Relaxed structures from a DFT study of O at the coincidence interface of Mo(110) with N-terminated WC-type TaN(0001)

They can include metastable forms and reference structures, such as a clean host or a free molecule. Learned potentials proposed many of the starting structures, and made any amorphous part.

A periodic cell (Mo89N56OTa42), relaxed in r2SCAN with the first 43 atoms held:
188
Lattice="0 7.7175 0 -13.6428 0 0 0.6107 1.8029 22.695" pbc="T T T"
Ta -2.503 2.002 19.205
Ta -5.38 2.527 19.199
Ta -0.578 4.255 19.222
Ta -3.467 4.739 19.202
Ta -6.343 5.292 19.223
Ta -1.54 6.986 19.209
Ta -4.421 7.488 19.194
Ta -7.311 8.058 19.226
Ta 0.396 9.234 19.241
Ta -8.296 3.112 19.259
Ta -11.268 3.704 19.316
Ta -9.288 5.874 19.284
Ta -12.262 6.477 19.276
Ta -10.272 8.638 19.3
N -6.949 1.996 20.497
N -7.91 4.771 20.52
N -5.987 6.945 20.514
N -8.869 7.511 20.513
N -9.873 2.564 20.58
N -13.005 3.226 20.629
N -2.207 3.646 20.614
N -5.044 4.138 20.58
N -0.305 5.943 20.621
N -3.147 6.373 20.606
N -12.034 8.201 20.637
N -1.248 8.647 20.626
N -4.09 9.1 20.596
N -10.993 5.407 20.696
Mo -2.553 1.939 22.058
Mo -5.4 2.187 22.071
Mo -0.736 4.326 22.074
Mo -3.5 4.634 22.053
Mo -12.505 6.724 22.143
Mo -1.613 6.983 22.061
Mo -4.436 7.294 22.051
Mo 0.211 9.377 22.099
Mo -10.798 1.793 22.237
Mo -8.129 2.03 22.219
Mo -9.119 4.539 22.16
Mo -6.352 4.677 22.176
Mo -9.86 7.12 22.222
Mo -7.203 7.239 22.205
Mo -11.783 4.179 22.285
Mo -2.373 1.402 1.625
Mo -7.853 1.484 1.623
Mo -5.091 1.483 1.604
Mo -3.271 4.008 1.607
Mo -6.009 4.059 1.601
Mo -1.457 6.506 1.636
Mo -6.918 6.633 1.622
Mo -4.185 6.611 1.598
Mo -11.493 3.926 1.744
Mo -0.555 3.906 1.674
Mo -8.781 4.029 1.655
Mo -12.413 6.467 1.73
Mo -9.677 6.579 1.734
Mo -13.317 1.313 1.754
Mo -10.586 1.392 1.76
Mo -9.65 2.692 3.931
Mo -6.927 2.748 3.868
Mo -1.488 2.73 3.904
Mo -4.207 2.758 3.851
Mo -13.311 5.274 3.934
Mo -10.565 5.266 3.944
Mo -7.832 5.295 3.889
Mo -5.11 5.331 3.856
Mo -2.388 5.307 3.874
Mo -8.737 7.851 3.923
Mo -6.021 7.908 3.861
Mo -3.297 7.89 3.864
Mo -0.578 7.86 3.923
Mo -12.402 2.695 3.96
Mo -11.479 7.833 3.967
Mo -7.837 1.402 6.126
Mo -5.111 1.442 6.074
Mo -2.385 1.469 6.103
Mo -8.752 3.962 6.122
Mo -6.028 4.003 6.075
Mo -3.288 4.032 6.085
Mo -0.579 4.028 6.144
Mo -9.65 6.534 6.145
Mo -6.924 6.557 6.104
Mo -4.188 6.59 6.057
Mo -1.48 6.609 6.12
Mo -13.312 1.441 6.161
Mo -10.573 1.402 6.156
Mo -11.496 3.98 6.154
Mo -12.402 6.576 6.159
Mo -6.929 2.632 8.344
Mo -4.181 2.83 8.29
Mo -5.059 5.346 8.28
Mo -5.941 7.872 8.268
Mo -3.273 7.998 8.31
Mo -9.659 2.605 8.365
Mo -12.363 2.692 8.41
Mo -1.464 2.837 8.39
Mo -7.844 5.1 8.362
Mo -10.596 5.197 8.351
Mo -13.293 5.326 8.407
Mo -2.37 5.427 8.351
Mo -11.445 7.797 8.401
Mo -8.745 7.754 8.367
Mo -0.558 7.943 8.409
O -7.76 6.546 9.879
Mo -10.289 1.05 10.645
Mo -13.176 1.422 10.631
Mo -2.434 1.812 10.616
Mo -5.316 2.496 10.642
Mo -0.484 4.124 10.626
Mo -3.375 4.573 10.616
Mo -6.208 5.257 10.617
Mo -9.516 5.935 10.632
Mo -12.235 6.444 10.647
Mo -1.479 6.804 10.613
Mo -4.35 7.41 10.633
Mo -7.311 8.407 10.605
Mo -8.338 3.238 10.674
Mo -11.254 3.724 10.654
N -4.091 1.394 12.027
N -2.123 3.587 12.038
N -5.067 4.184 12.034
N -3.107 6.336 12.02
N -6.054 6.989 12.029
N -1.158 8.566 12.049
N -7.055 2.099 12.1
N -9.965 2.635 12.074
N -12.863 3.106 12.072
N -8.057 4.808 12.107
N -10.96 5.363 12.083
N -0.193 5.834 12.06
N -9.024 7.62 12.077
N -11.902 8.106 12.073
Ta -2.48 1.968 13.45
Ta -3.451 4.724 13.446
Ta -6.395 5.327 13.444
Ta -4.436 7.489 13.443
Ta -7.37 8.095 13.448
Ta -13.203 1.454 13.474
Ta -5.407 2.552 13.459
Ta -8.348 3.153 13.491
Ta -11.264 3.688 13.494
Ta -0.528 4.194 13.466
Ta -9.32 5.911 13.476
Ta -12.239 6.435 13.488
Ta -1.506 6.939 13.454
Ta -10.291 8.659 13.486
N -4.107 1.439 14.885
N -7.038 2.018 14.907
N -9.966 2.585 14.941
N -12.876 3.117 14.927
N -2.154 3.643 14.892
N -5.086 4.207 14.886
N -8.015 4.79 14.921
N -10.935 5.337 14.939
N -0.208 5.864 14.913
N -3.132 6.397 14.884
N -6.064 6.968 14.886
N -8.989 7.545 14.924
N -11.906 8.087 14.933
N -1.182 8.612 14.9
Ta -2.485 1.998 16.328
Ta -5.41 2.549 16.328
Ta -0.536 4.218 16.349
Ta -3.46 4.751 16.323
Ta -6.385 5.312 16.335
Ta -1.511 6.966 16.335
Ta -4.434 7.506 16.32
Ta -7.36 8.074 16.344
Ta 0.438 1.468 16.363
Ta -8.337 3.12 16.37
Ta -11.258 3.68 16.395
Ta -9.312 5.881 16.379
Ta -12.232 6.434 16.38
Ta -10.285 8.64 16.387
N -4.102 1.438 17.748
N -7.024 2.002 17.766
N -9.961 2.574 17.828
N -12.886 3.143 17.808
N -2.165 3.657 17.762
N -5.075 4.196 17.754
N -8.003 4.769 17.788
N -10.94 5.337 17.839
N -0.218 5.89 17.789
N -3.133 6.403 17.751
N -6.046 6.954 17.754
N -8.983 7.526 17.801
N -11.915 8.102 17.82
N -1.192 8.632 17.772

A periodic cell (Mo89N56OTa42), relaxed in r2SCAN with the first 43 atoms held:
188
Lattice="0 7.7175 0 -13.6428 0 0 0.6107 1.8029 22.695" pbc="T T T"
Ta -2.503 2.002 19.205
Ta -5.38 2.527 19.199
Ta -0.578 4.255 19.222
Ta -3.467 4.739 19.202
Ta -6.343 5.292 19.223
Ta -1.54 6.986 19.209
Ta -4.421 7.488 19.194
Ta -7.311 8.058 19.226
Ta 0.396 9.234 19.241
Ta -8.296 3.112 19.259
Ta -11.268 3.704 19.316
Ta -9.288 5.874 19.284
Ta -12.262 6.477 19.276
Ta -10.272 8.638 19.3
N -6.949 1.996 20.497
N -7.91 4.771 20.52
N -5.987 6.945 20.514
N -8.869 7.511 20.513
N -9.873 2.564 20.58
N -13.005 3.226 20.629
N -2.207 3.646 20.614
N -5.044 4.138 20.58
N -0.305 5.943 20.621
N -3.147 6.373 20.606
N -12.034 8.201 20.637
N -1.248 8.647 20.626
N -4.09 9.1 20.596
N -10.993 5.407 20.696
Mo -2.553 1.939 22.058
Mo -5.4 2.187 22.071
Mo -0.736 4.326 22.074
Mo -3.5 4.634 22.053
Mo -12.505 6.724 22.143
Mo -1.613 6.983 22.061
Mo -4.436 7.294 22.051
Mo 0.211 9.377 22.099
Mo -10.798 1.793 22.237
Mo -8.129 2.03 22.219
Mo -9.119 4.539 22.16
Mo -6.352 4.677 22.176
Mo -9.86 7.12 22.222
Mo -7.203 7.239 22.205
Mo -11.783 4.179 22.285
Mo -2.379 1.409 1.626
Mo -7.857 1.49 1.621
Mo -5.098 1.49 1.607
Mo -3.276 4.016 1.606
Mo -6.011 4.065 1.6
Mo -1.462 6.514 1.635
Mo -6.921 6.639 1.622
Mo -4.188 6.615 1.599
Mo -11.496 3.934 1.744
Mo -0.558 3.914 1.675
Mo -8.784 4.034 1.655
Mo -12.417 6.476 1.732
Mo -9.68 6.588 1.734
Mo -13.323 1.321 1.751
Mo -10.59 1.401 1.759
Mo -9.654 2.707 3.933
Mo -1.497 2.744 3.901
Mo -6.936 2.765 3.874
Mo -4.214 2.769 3.851
Mo -13.319 5.287 3.932
Mo -10.568 5.276 3.941
Mo -7.836 5.313 3.886
Mo -5.118 5.345 3.858
Mo -2.399 5.32 3.878
Mo -8.747 7.867 3.921
Mo -6.028 7.919 3.861
Mo -3.3 7.899 3.861
Mo -0.587 7.87 3.92
Mo -12.409 2.709 3.961
Mo -11.491 7.849 3.96
Mo -7.839 1.428 6.132
Mo -5.108 1.448 6.057
Mo -2.393 1.48 6.095
Mo -11.501 4.013 6.149
Mo -8.756 3.998 6.138
Mo -6.032 4.016 6.076
Mo -0.59 4.044 6.147
Mo -3.296 4.053 6.089
Mo -9.668 6.564 6.135
Mo -6.941 6.585 6.099
Mo -4.208 6.608 6.076
Mo -1.492 6.622 6.12
Mo -10.577 1.423 6.152
Mo -13.324 1.465 6.153
Mo -12.418 6.587 6.153
Mo -6.864 2.701 8.293
Mo -4.187 2.826 8.271
Mo -7.854 5.224 8.333
Mo -5.101 5.36 8.29
Mo -5.992 7.861 8.323
Mo -3.283 8.008 8.316
Mo -12.376 2.721 8.405
Mo -9.692 2.681 8.358
Mo -1.484 2.852 8.394
Mo -10.575 5.235 8.382
Mo -13.289 5.331 8.408
Mo -2.385 5.44 8.367
Mo -8.772 7.737 8.387
Mo -11.514 7.831 8.36
Mo -0.575 7.96 8.399
O -8.711 1.55 9.875
Mo -10.473 0.944 10.636
Mo -13.194 1.426 10.638
Mo -2.455 1.795 10.611
Mo -5.314 2.524 10.637
Mo -8.281 3.433 10.601
Mo -11.25 3.766 10.643
Mo -0.494 4.116 10.62
Mo -3.403 4.562 10.626
Mo -6.305 5.322 10.641
Mo -1.446 6.817 10.615
Mo -4.323 7.371 10.632
Mo -7.174 8.035 10.639
Mo -9.304 5.992 10.673
Mo -12.216 6.437 10.65
N -4.092 1.384 12.018
N -7.022 2.041 12.043
N -2.128 3.583 12.038
N -5.082 4.179 12.038
N -3.095 6.327 12.028
N -1.16 8.56 12.049
N -9.985 2.644 12.075
N -12.866 3.112 12.069
N -8.02 4.851 12.095
N -10.926 5.369 12.072
N -0.184 5.83 12.065
N -6.042 6.961 12.057
N -9.02 7.559 12.11
N -11.921 8.091 12.081
Ta -2.478 1.964 13.448
Ta -3.452 4.718 13.449
Ta -13.206 1.453 13.479
Ta -5.408 2.536 13.45
Ta -8.339 3.132 13.455
Ta -11.258 3.683 13.485
Ta -0.529 4.189 13.465
Ta -6.38 5.314 13.468
Ta -9.315 5.902 13.495
Ta -12.231 6.425 13.488
Ta -1.497 6.932 13.457
Ta -4.421 7.481 13.451
Ta -7.365 8.087 13.457
Ta -10.287 8.657 13.48
N -4.104 1.433 14.885
N -7.037 2.01 14.898
N -9.957 2.579 14.929
N -12.873 3.114 14.925
N -2.153 3.64 14.892
N -5.08 4.195 14.891
N -8.01 4.773 14.917
N -10.932 5.331 14.94
N -0.203 5.86 14.915
N -3.126 6.391 14.888
N -6.058 6.964 14.896
N -8.987 7.543 14.928
N -11.901 8.083 14.932
N -1.18 8.608 14.901
Ta -2.483 1.995 16.328
Ta -5.408 2.544 16.326
Ta -0.534 4.215 16.349
Ta -3.457 4.746 16.325
Ta -6.383 5.305 16.341
Ta -1.508 6.963 16.337
Ta -4.431 7.502 16.323
Ta -7.358 8.069 16.346
Ta 0.44 1.466 16.363
Ta -8.334 3.115 16.361
Ta -11.255 3.677 16.392
Ta -9.309 5.875 16.383
Ta -12.229 6.431 16.38
Ta -10.283 8.637 16.385
N -4.101 1.436 17.748
N -7.024 2.001 17.764
N -9.959 2.572 17.825
N -12.884 3.142 17.808
N -2.163 3.656 17.762
N -5.073 4.192 17.755
N -8.003 4.763 17.787
N -10.94 5.334 17.839
N -0.217 5.888 17.789
N -3.131 6.4 17.752
N -6.045 6.952 17.756
N -8.982 7.525 17.802
N -11.913 8.1 17.819
N -1.19 8.631 17.773

A periodic cell (Mo89N56OTa42), relaxed in r2SCAN with the first 43 atoms held:
188
Lattice="0 7.7175 0 -13.6428 0 0 0.6107 1.8029 22.695" pbc="T T T"
Ta -2.503 2.002 19.205
Ta -5.38 2.527 19.199
Ta -0.578 4.255 19.222
Ta -3.467 4.739 19.202
Ta -6.343 5.292 19.223
Ta -1.54 6.986 19.209
Ta -4.421 7.488 19.194
Ta -7.311 8.058 19.226
Ta 0.396 9.234 19.241
Ta -8.296 3.112 19.259
Ta -11.268 3.704 19.316
Ta -9.288 5.874 19.284
Ta -12.262 6.477 19.276
Ta -10.272 8.638 19.3
N -6.949 1.996 20.497
N -7.91 4.771 20.52
N -5.987 6.945 20.514
N -8.869 7.511 20.513
N -9.873 2.564 20.58
N -13.005 3.226 20.629
N -2.207 3.646 20.614
N -5.044 4.138 20.58
N -0.305 5.943 20.621
N -3.147 6.373 20.606
N -12.034 8.201 20.637
N -1.248 8.647 20.626
N -4.09 9.1 20.596
N -10.993 5.407 20.696
Mo -2.553 1.939 22.058
Mo -5.4 2.187 22.071
Mo -0.736 4.326 22.074
Mo -3.5 4.634 22.053
Mo -12.505 6.724 22.143
Mo -1.613 6.983 22.061
Mo -4.436 7.294 22.051
Mo 0.211 9.377 22.099
Mo -10.798 1.793 22.237
Mo -8.129 2.03 22.219
Mo -9.119 4.539 22.16
Mo -6.352 4.677 22.176
Mo -9.86 7.12 22.222
Mo -7.203 7.239 22.205
Mo -11.783 4.179 22.285
Mo -2.367 1.386 1.627
Mo -7.85 1.473 1.623
Mo -5.089 1.471 1.605
Mo -6.005 4.046 1.603
Mo -3.268 3.997 1.605
Mo -1.451 6.492 1.634
Mo -6.913 6.621 1.625
Mo -4.18 6.596 1.595
Mo -11.488 3.913 1.742
Mo -0.551 3.893 1.676
Mo -8.777 4.016 1.655
Mo -12.408 6.454 1.733
Mo -9.673 6.564 1.735
Mo -13.312 1.298 1.752
Mo -10.584 1.377 1.759
Mo -4.199 2.726 3.849
Mo -9.645 2.67 3.934
Mo -6.923 2.715 3.873
Mo -1.478 2.703 3.897
Mo -13.303 5.25 3.934
Mo -7.824 5.265 3.893
Mo -5.104 5.304 3.86
Mo -2.387 5.285 3.875
Mo -8.733 7.82 3.924
Mo -0.569 7.833 3.923
Mo -6.012 7.872 3.855
Mo -3.29 7.863 3.862
Mo -12.395 2.671 3.961
Mo -10.555 5.235 3.95
Mo -11.473 7.807 3.965
Mo -7.835 1.341 6.106
Mo -5.111 1.396 6.072
Mo -2.375 1.425 6.092
Mo -8.732 3.915 6.139
Mo -6.013 3.943 6.08
Mo -3.27 3.986 6.065
Mo -0.566 3.997 6.141
Mo -6.92 6.502 6.109
Mo -4.194 6.554 6.081
Mo -1.469 6.575 6.123
Mo -13.302 1.41 6.157
Mo -10.574 1.356 6.153
Mo -11.478 3.955 6.16
Mo -12.391 6.536 6.165
Mo -9.646 6.493 6.152
Mo -6.92 2.45 8.344
Mo -9.676 2.55 8.339
Mo -4.133 2.756 8.268
Mo -5.023 5.276 8.253
Mo -2.357 5.387 8.343
Mo -6.014 7.725 8.342
Mo -3.265 7.949 8.317
Mo -12.366 2.674 8.409
Mo -1.448 2.801 8.373
Mo -10.521 5.148 8.396
Mo -7.809 5.097 8.368
Mo -13.272 5.294 8.415
Mo -8.742 7.678 8.352
Mo -11.438 7.758 8.404
Mo -0.541 7.913 8.401
O -6.808 3.826 9.887
Mo -13.172 1.429 10.636
Mo -2.421 1.827 10.606
Mo -5.25 2.496 10.601
Mo -8.561 3.212 10.628
Mo -0.515 4.107 10.621
Mo -3.393 4.636 10.627
Mo -6.346 5.675 10.603
Mo -9.337 6.048 10.645
Mo -12.224 6.44 10.639
Mo -1.465 6.816 10.616
Mo -4.353 7.431 10.646
Mo -10.298 1.012 10.655
Mo -11.279 3.74 10.652
Mo -7.377 8.216 10.671
N -4.096 1.433 12.022
N -2.138 3.604 12.03
N -5.086 4.24 12.021
N -3.114 6.364 12.027
N -1.16 8.578 12.046
N -7.095 2.069 12.099
N -10.003 2.638 12.083
N -12.874 3.115 12.069
N -8.066 4.886 12.075
N -10.943 5.385 12.075
N -0.194 5.842 12.059
N -6.089 7.076 12.101
N -9.009 7.624 12.072
N -11.904 8.105 12.075
Ta -2.484 1.986 13.445
Ta -5.427 2.582 13.434
Ta -3.468 4.745 13.441
Ta -6.404 5.352 13.441
Ta -13.207 1.464 13.474
Ta -8.356 3.173 13.469
Ta -11.275 3.703 13.495
Ta -0.54 4.207 13.463
Ta -9.328 5.923 13.484
Ta -12.239 6.441 13.483
Ta -1.511 6.952 13.455
Ta -4.437 7.525 13.455
Ta -7.383 8.13 13.484
Ta -10.302 8.673 13.495
N -4.115 1.462 14.881
N -7.046 2.045 14.91
N -9.97 2.597 14.939
N -12.883 3.126 14.925
N -2.163 3.657 14.889
N -5.095 4.221 14.879
N -8.021 4.8 14.917
N -10.942 5.346 14.94
N -0.213 5.873 14.911
N -3.137 6.412 14.885
N -6.068 6.988 14.899
N -9 7.559 14.935
N -11.911 8.095 14.934
N -1.186 8.622 14.899
Ta -2.489 2.008 16.325
Ta -5.414 2.562 16.322
Ta -0.541 4.225 16.348
Ta -3.464 4.761 16.321
Ta -6.389 5.323 16.334
Ta -1.515 6.974 16.335
Ta -4.438 7.518 16.322
Ta 0.433 1.476 16.363
Ta -8.341 3.131 16.366
Ta -11.263 3.688 16.394
Ta -9.316 5.889 16.382
Ta -12.236 6.441 16.379
Ta -7.366 8.085 16.354
Ta -10.29 8.649 16.39
N -4.104 1.445 17.747
N -7.026 2.012 17.767
N -9.963 2.58 17.828
N -12.889 3.147 17.808
N -2.167 3.663 17.761
N -5.077 4.201 17.753
N -8.005 4.774 17.788
N -10.944 5.341 17.84
N -0.221 5.893 17.788
N -3.135 6.408 17.751
N -6.047 6.959 17.756
N -8.987 7.532 17.805
N -11.918 8.106 17.82
N -1.194 8.637 17.772

A periodic cell (Mo89N56OTa42), relaxed in r2SCAN with the first 43 atoms held:
188
Lattice="0 7.7175 0 -13.6428 0 0 0.6107 1.8029 22.695" pbc="T T T"
Ta -2.503 2.002 19.205
Ta -5.38 2.527 19.199
Ta -0.578 4.255 19.222
Ta -3.467 4.739 19.202
Ta -6.343 5.292 19.223
Ta -1.54 6.986 19.209
Ta -4.421 7.488 19.194
Ta -7.311 8.058 19.226
Ta 0.396 9.234 19.241
Ta -8.296 3.112 19.259
Ta -11.268 3.704 19.316
Ta -9.288 5.874 19.284
Ta -12.262 6.477 19.276
Ta -10.272 8.638 19.3
N -6.949 1.996 20.497
N -7.91 4.771 20.52
N -5.987 6.945 20.514
N -8.869 7.511 20.513
N -9.873 2.564 20.58
N -13.005 3.226 20.629
N -2.207 3.646 20.614
N -5.044 4.138 20.58
N -0.305 5.943 20.621
N -3.147 6.373 20.606
N -12.034 8.201 20.637
N -1.248 8.647 20.626
N -4.09 9.1 20.596
N -10.993 5.407 20.696
Mo -2.553 1.939 22.058
Mo -5.4 2.187 22.071
Mo -0.736 4.326 22.074
Mo -3.5 4.634 22.053
Mo -12.505 6.724 22.143
Mo -1.613 6.983 22.061
Mo -4.436 7.294 22.051
Mo 0.211 9.377 22.099
Mo -10.798 1.793 22.237
Mo -8.129 2.03 22.219
Mo -9.119 4.539 22.16
Mo -6.352 4.677 22.176
Mo -9.86 7.12 22.222
Mo -7.203 7.239 22.205
Mo -11.783 4.179 22.285
Mo -2.37 1.399 1.625
Mo -7.853 1.482 1.62
Mo -5.09 1.48 1.605
Mo -3.27 4.005 1.603
Mo -6.006 4.057 1.601
Mo -1.456 6.502 1.638
Mo -6.916 6.631 1.62
Mo -4.182 6.607 1.596
Mo -11.493 3.925 1.743
Mo -0.555 3.905 1.675
Mo -8.782 4.024 1.651
Mo -12.413 6.466 1.729
Mo -9.676 6.576 1.733
Mo -13.318 1.31 1.753
Mo -10.589 1.39 1.754
Mo -4.203 2.748 3.849
Mo -9.649 2.689 3.927
Mo -6.928 2.74 3.867
Mo -1.488 2.725 3.902
Mo -13.309 5.268 3.935
Mo -10.566 5.259 3.938
Mo -7.83 5.295 3.885
Mo -5.106 5.321 3.852
Mo -2.388 5.302 3.876
Mo -8.742 7.848 3.913
Mo -0.574 7.85 3.919
Mo -6.016 7.897 3.854
Mo -3.292 7.88 3.862
Mo -12.402 2.692 3.96
Mo -11.484 7.831 3.961
Mo -10.572 1.402 6.143
Mo -7.831 1.393 6.103
Mo -5.113 1.412 6.072
Mo -2.372 1.452 6.078
Mo -8.747 3.972 6.121
Mo -6.018 3.986 6.059
Mo -3.288 4.022 6.093
Mo -9.666 6.538 6.131
Mo -6.937 6.536 6.076
Mo -4.198 6.58 6.077
Mo -1.476 6.592 6.121
Mo -13.308 1.438 6.159
Mo -11.487 3.981 6.157
Mo -0.573 4.022 6.152
Mo -12.397 6.566 6.16
Mo -4.161 2.764 8.243
Mo -9.646 2.606 8.343
Mo -6.948 2.699 8.296
Mo -7.85 5.185 8.319
Mo -5.108 5.267 8.313
Mo -8.772 7.753 8.325
Mo -5.987 7.768 8.29
Mo -3.214 7.953 8.287
Mo -12.358 2.689 8.412
Mo -1.461 2.823 8.393
Mo -10.546 5.192 8.375
Mo -13.272 5.309 8.411
Mo -2.372 5.399 8.377
Mo -11.458 7.799 8.392
Mo -0.535 7.924 8.398
O -5.71 0.853 10.113
Mo -13.18 1.426 10.634
Mo -2.426 1.806 10.598
Mo -5.336 2.795 10.601
Mo -8.361 3.266 10.645
Mo -11.252 3.741 10.642
Mo -0.481 4.111 10.622
Mo -12.199 6.455 10.644
Mo -1.43 6.808 10.613
Mo -4.242 7.259 10.585
Mo -7.567 8.116 10.639
Mo -10.306 1.038 10.65
Mo -3.407 4.571 10.658
Mo -6.389 5.367 10.668
Mo -9.323 5.983 10.661
N -4.068 1.441 12.033
N -2.119 3.6 12.045
N -3.08 6.342 12.043
N -1.154 8.568 12.046
N -7.104 2.091 12.071
N -9.972 2.64 12.073
N -12.857 3.111 12.069
N -5.102 4.253 12.088
N -8.047 4.844 12.082
N -10.93 5.373 12.078
N -0.175 5.839 12.064
N -6.109 6.947 12.099
N -9.032 7.6 12.08
N -11.894 8.106 12.072
Ta -2.483 1.976 13.442
Ta -5.42 2.558 13.438
Ta -4.438 7.508 13.427
Ta -13.202 1.459 13.473
Ta -8.351 3.152 13.482
Ta -11.261 3.692 13.49
Ta -0.529 4.199 13.465
Ta -3.452 4.739 13.46
Ta -6.401 5.337 13.481
Ta -9.326 5.91 13.495
Ta -12.227 6.435 13.484
Ta -1.495 6.943 13.456
Ta -7.372 8.106 13.462
Ta -10.298 8.666 13.494
N -4.111 1.446 14.875
N -7.041 2.024 14.907
N -9.967 2.587 14.941
N -12.875 3.12 14.926
N -2.154 3.649 14.894
N -5.085 4.209 14.896
N -8.021 4.788 14.931
N -10.937 5.338 14.943
N -0.203 5.866 14.914
N -3.132 6.409 14.885
N -6.064 6.982 14.9
N -8.992 7.549 14.933
N -11.906 8.089 14.935
N -1.18 8.615 14.9
Ta -2.485 2.002 16.325
Ta -5.41 2.553 16.323
Ta -0.536 4.22 16.349
Ta -3.46 4.755 16.325
Ta -6.386 5.315 16.346
Ta -1.511 6.97 16.335
Ta -4.434 7.511 16.316
Ta -7.362 8.078 16.349
Ta 0.437 1.471 16.362
Ta -8.338 3.122 16.37
Ta -11.26 3.682 16.395
Ta -9.313 5.883 16.385
Ta -12.233 6.436 16.38
Ta -10.287 8.643 16.39
N -4.102 1.44 17.747
N -7.024 2.006 17.767
N -9.962 2.576 17.829
N -12.887 3.144 17.809
N -2.164 3.659 17.763
N -5.074 4.196 17.756
N -8.004 4.769 17.792
N -10.942 5.337 17.841
N -0.219 5.891 17.789
N -3.133 6.406 17.751
N -6.045 6.958 17.757
N -8.984 7.529 17.805
N -11.916 8.103 17.82
N -1.192 8.634 17.773
